Computed properties of LaBiO4 (I41/a)

The starting structure is a guess, made by putting other elements into another crystal's structure, and relaxing or resizing it with learned potentials.

Method
The geometry is from HSE06 (VASP, 520 eV cutoff) under symmetry constraints. Single-point runs followed with mBEEF (VASP). Values from r2SCAN (VASP) and the machine-learned potential SevenNet-0 follow a separate relaxation.

Computing times, on virtual CPUs of a shared AMD EPYC server
Method | k-points | One run
HSE06 (VASP) | 3×3×3 | 9.5 min on 16 CPUs
r2SCAN (VASP) | 6×6×6 | 3.5 min on 12 CPUs
mBEEF (VASP) | 6×6×6 | 6.1 min on 4 CPUs
r2SCAN0 (VASP) | 3×3×3 | 5.7 min on 16 CPUs
SevenNet-0 | n/a | under 1 s on 1 CPU
One run is the wall time to compute the 12-atom cell from scratch, at fixed geometry with those k-points, plus any analysis of its bands, orbitals and charges, which differs between methods. Semilocal runs correct the energies, forces and stresses of HSE06 (VASP) for a coarse k-mesh, and a single run's time leaves them out.

A machine-learned potential finds that this structure, once disturbed, distorts and gains at least 19 meV per atom. Spin-orbit coupling is left out of the properties listed below, though the crystal holds Bi. mBEEF is a meta-GGA that was fitted to molecules, solids and adsorption together. mBEEF typically makes a semiconductor's gap 0.5 eV too narrow. The HSE06 k-mesh is coarse, which can put its gap about 0.05 eV off.

Structure
Tetragonal, I41/a (No. 88, origin choice 1), with a = 5.521 Å, c = 11.723 Å
O 16f (0.251, 0.319, 0.0902)
La 4a (0, 0, 0)
Bi 4b (0, 0, 1/2)

La has 8 O at 2.48 to 2.54 Å; Bi has 4 O at 2.00 Å.

Properties
Property | HSE06 | r2SCAN | SevenNet-0 | mBEEF
Band gap (eV) | 2.88 | 1.57 | n/a | 1.77
Formation energy (eV/atom) | −2.031 | −2.195 | −2.011 | n/a
Volume per atom (Å³) | 14.89 | 14.98 | 15.37 | n/a
Harmonic-mean electron mass (m_e) | n/a | 0.476 | n/a | n/a

In HSE06 the gap is direct; the valence edge is mainly O p; the conduction edge is mainly O p and Bi s. r2SCAN0 typically makes a semiconductor's gap 0.7 eV too wide. The hybrid r2SCAN0 in the program VASP disagrees on the band gap, giving 3.91 eV.

Stability
At 0 K, SevenNet-0 finds it unstable against strain.